Relaxed structures from a DFT study of the gas-phase reaction Si(CH3)3(N(CH3)2) + C6H5OH → Si(CH3)3(OC6H5) + HN(CH3)2; second reactant: a molecular model of a phenolic hydroxyl, surface modeled: an oxidised carbon mask, or a resist

They can include metastable forms and fragments. Learned potentials proposed many of the starting structures.

The reactants' complex (11 C, 21 H, 1 N, 1 O and 1 Si atoms, singlet), relaxed in ωB97X-D3(BJ):
35
pbc="F F F"
C 2.419 -1.271 -0.696
H 3.005 -0.378 -0.438
H 2.853 -1.724 -1.609
H 2.536 -1.995 0.128
N 1.008 -0.923 -0.859
C 0.199 -2.114 -1.104
H 0.248 -2.8 -0.24
H -0.855 -1.839 -1.255
H 0.535 -2.674 -1.998
Si 0.64 0.478 -1.868
C -1.132 0.972 -1.553
H -1.365 1.878 -2.136
H -1.852 0.196 -1.853
H -1.299 1.203 -0.489
C 1.788 1.864 -1.379
H 2.828 1.681 -1.69
H 1.458 2.797 -1.863
H 1.768 2.021 -0.289
C 0.871 0.053 -3.678
H 0.187 -0.749 -3.996
H 0.673 0.932 -4.312
H 1.902 -0.28 -3.883
O 0.77 0.308 1.648
H 0.728 -0.2 0.798
C -0.414 0.254 2.309
C -1.484 -0.543 1.88
H -1.375 -1.156 0.982
C -2.68 -0.552 2.601
H -3.508 -1.178 2.254
C -2.824 0.221 3.753
H -3.762 0.21 4.314
C -1.751 1.01 4.18
H -1.849 1.621 5.083
C -0.555 1.031 3.468
H 0.289 1.646 3.792
